Relaxed structures: F-43m ZnS(110) on Fm-3m ScN(100)

3 cells of ZnS(110) on 6 of ScN(100), with [1-1-2] along [011]; the film is strained by +2.7% and −3.2% in the plane and +0.6% along its normal. The learned potential PET-MAD placed the film on the substrate, for up to three pairs of terminations. DFT then relaxed up to 6 Å on each side of the interface, with the rest of the substrate held and the rest of the film rigid, and the same atoms of each slab alone.

The interface (60 N, 30 S, 60 Sc and 30 Zn atoms), relaxed in r2SCAN+rVV10:
180
Lattice="6.3688 0 0 0 9.5532 0 0 0 53.76" pbc="T T F"
Sc 1.592 1.591 6.986
Sc 4.777 1.591 6.986
N 0 3.183 6.959
N 3.185 3.183 6.959
Sc 1.592 4.775 6.986
Sc 4.777 4.775 6.986
N 0 6.367 6.959
N 3.185 6.367 6.959
Sc 1.592 7.96 6.986
Sc 4.777 7.96 6.986
N 0 9.552 6.959
N 3.185 9.552 6.959
N 1.591 1.591 9.143
N 4.775 1.591 9.143
N 1.591 4.775 9.143
N 4.775 4.775 9.143
N 1.591 7.96 9.143
N 4.775 7.96 9.143
Sc 0.003 0 9.159
Sc 3.187 0 9.159
Sc 0.003 3.185 9.159
Sc 3.187 3.185 9.159
Sc 0.003 6.369 9.159
Sc 3.187 6.369 9.159
N 0 0 11.379
N 3.184 0 11.379
Sc 1.592 1.592 11.379
Sc 4.777 1.592 11.379
N 0 3.184 11.379
N 3.184 3.184 11.379
Sc 1.592 4.777 11.379
Sc 4.777 4.777 11.379
N 0 6.369 11.379
N 3.184 6.369 11.379
Sc 1.592 7.961 11.379
Sc 4.777 7.961 11.379
Sc 0 0 13.63
Sc 3.184 0 13.63
N 1.592 1.592 13.63
N 4.777 1.592 13.63
Sc 0 3.184 13.63
Sc 3.184 3.184 13.63
N 1.592 4.777 13.63
N 4.777 4.777 13.63
Sc 0 6.369 13.63
Sc 3.184 6.369 13.63
N 1.592 7.961 13.63
N 4.777 7.961 13.63
N 0 0 15.882
N 3.184 0 15.882
Sc 1.592 1.592 15.882
Sc 4.777 1.592 15.882
N 0 3.184 15.882
N 3.184 3.184 15.882
Sc 1.592 4.777 15.882
Sc 4.777 4.777 15.882
N 0 6.369 15.882
N 3.184 6.369 15.882
Sc 1.592 7.961 15.882
Sc 4.777 7.961 15.882
Sc 0 0 18.134
Sc 3.184 0 18.134
N 1.592 1.592 18.134
N 4.777 1.592 18.134
Sc 0 3.184 18.134
Sc 3.184 3.184 18.134
N 1.592 4.777 18.134
N 4.777 4.777 18.134
Sc 0 6.369 18.134
Sc 3.184 6.369 18.134
N 1.592 7.961 18.134
N 4.777 7.961 18.134
N 0 0 20.385
N 3.184 0 20.385
Sc 1.592 1.592 20.385
Sc 4.777 1.592 20.385
N 0 3.184 20.385
N 3.184 3.184 20.385
Sc 1.592 4.777 20.385
Sc 4.777 4.777 20.385
N 0 6.369 20.385
N 3.184 6.369 20.385
Sc 1.592 7.961 20.385
Sc 4.777 7.961 20.385
Sc 3.188 0.008 22.625
Sc 6.365 0.002 22.622
N 1.594 1.59 22.611
N 4.772 1.586 22.639
Sc 0.005 3.186 22.625
Sc 3.176 3.183 22.619
N 1.593 4.77 22.599
N 4.776 4.786 22.622
Sc 3.192 6.369 22.622
Sc 6.363 6.373 22.618
N 4.783 7.96 22.598
N 1.591 7.972 22.652
N 6.345 3.169 24.847
Sc 1.592 4.795 24.848
Sc 1.61 7.964 24.84
N 6.366 0.006 24.914
Sc 1.574 1.588 24.876
Sc 4.78 1.611 24.868
N 3.198 3.187 24.869
Sc 4.777 4.77 24.851
N 0.029 6.382 24.861
N 3.163 6.381 24.863
Sc 4.774 7.97 24.87
N 3.184 9.549 24.885
N 4.821 7.877 26.944
N 1.62 1.559 26.996
Sc 3.129 3.219 27.028
N 1.561 4.75 26.953
N 4.791 4.794 27.038
Sc 6.35 6.356 27.019
Sc 3.183 0.042 27.084
Sc 0.023 3.223 27.096
Sc 3.246 6.33 27.114
Sc 6.358 9.533 27.122
N 4.727 1.656 27.187
N 1.6 8.03 27.326
Zn 4.65 1.784 29.337
Zn 2.09 8.161 29.38
S 4.309 9.122 29.639
S 0.308 2.806 29.688
S 2.47 5.912 29.695
Zn 0.492 4.968 30.133
S 3.493 2.729 31.333
S 1.215 9.097 31.368
Zn 1.366 1.86 31.506
Zn 5.392 8.376 31.506
Zn 3.453 5.033 31.568
S 5.527 6.021 31.589
Zn 4.442 1.947 33.325
Zn 2.268 8.291 33.316
S 0.257 2.739 33.373
Zn 0.23 5.075 33.439
S 2.36 5.943 33.403
S 4.415 9.158 33.43
Zn 1.258 1.915 35.288
S 3.412 2.752 35.287
Zn 3.381 5.099 35.288
S 5.535 5.936 35.287
Zn 5.504 8.283 35.288
S 1.289 9.12 35.287
Zn 4.443 1.915 37.198
S 0.228 2.752 37.197
Zn 0.197 5.099 37.198
S 2.351 5.936 37.197
Zn 2.32 8.283 37.198
S 4.474 9.12 37.197
Zn 1.258 1.915 39.107
S 3.412 2.752 39.106
Zn 3.381 5.099 39.107
S 5.535 5.936 39.106
Zn 5.504 8.283 39.107
S 1.289 9.12 39.106
Zn 4.443 1.915 41.017
S 0.228 2.752 41.016
Zn 0.197 5.099 41.017
S 2.351 5.936 41.016
Zn 2.32 8.283 41.017
S 4.474 9.12 41.016
Zn 1.265 1.905 42.897
S 3.425 2.743 42.943
Zn 3.388 5.09 42.897
S 5.548 5.927 42.943
Zn 5.511 8.274 42.897
S 1.302 9.111 42.943
S 0.23 2.755 44.811
S 2.353 5.94 44.811
S 4.476 9.124 44.811
Zn 4.443 1.925 44.911
Zn 0.197 5.109 44.911
Zn 2.32 8.294 44.911
Zn 1.551 1.665 46.304
Zn 3.674 4.85 46.304
Zn 5.797 8.034 46.304
S 3.477 2.682 46.864
S 5.599 5.866 46.864
S 1.354 9.05 46.864

The strained slab of F-43m ZnS(110) alone (30 S and 30 Zn atoms), relaxed in r2SCAN+rVV10:
60
Lattice="6.3688 0 0 0 9.5532 0 0 0 30.72" pbc="T T F"
S 0.29 2.698 6.647
S 2.412 5.883 6.646
S 4.535 9.067 6.647
Zn 4.734 1.681 7.207
Zn 0.488 4.865 7.206
Zn 2.611 8.05 7.206
Zn 1.255 1.94 8.601
Zn 3.378 5.123 8.601
Zn 5.501 8.307 8.601
S 3.411 2.769 8.703
S 5.534 5.953 8.703
S 1.287 9.138 8.703
Zn 4.447 1.918 10.614
S 0.237 2.756 10.571
Zn 0.201 5.102 10.614
S 2.36 5.94 10.571
Zn 2.324 8.287 10.614
S 4.483 9.124 10.571
Zn 1.254 1.931 12.497
S 3.407 2.768 12.496
Zn 3.376 5.116 12.497
S 5.53 5.952 12.496
Zn 5.499 8.3 12.497
S 1.284 9.137 12.496
Zn 4.438 1.931 14.407
S 0.223 2.768 14.406
Zn 0.192 5.116 14.407
S 2.346 5.952 14.406
Zn 2.315 8.3 14.407
S 4.469 9.137 14.406
Zn 1.254 1.931 16.317
S 3.407 2.768 16.316
Zn 3.376 5.116 16.317
S 5.53 5.952 16.316
Zn 5.499 8.3 16.317
S 1.284 9.137 16.316
Zn 4.438 1.931 18.226
S 0.223 2.768 18.225
Zn 0.192 5.116 18.226
S 2.346 5.952 18.225
Zn 2.315 8.3 18.226
S 4.469 9.137 18.225
Zn 1.26 1.922 20.107
Zn 3.383 5.106 20.107
Zn 5.506 8.291 20.107
S 3.42 2.759 20.153
S 5.543 5.943 20.153
S 1.297 9.128 20.153
S 0.225 2.772 22.02
S 2.348 5.956 22.02
S 4.471 9.141 22.02
Zn 4.438 1.942 22.12
Zn 0.192 5.126 22.12
Zn 2.315 8.31 22.12
Zn 1.546 1.682 23.514
Zn 3.669 4.866 23.514
Zn 5.792 8.051 23.514
S 3.472 2.698 24.074
S 5.595 5.883 24.074
S 1.349 9.067 24.074
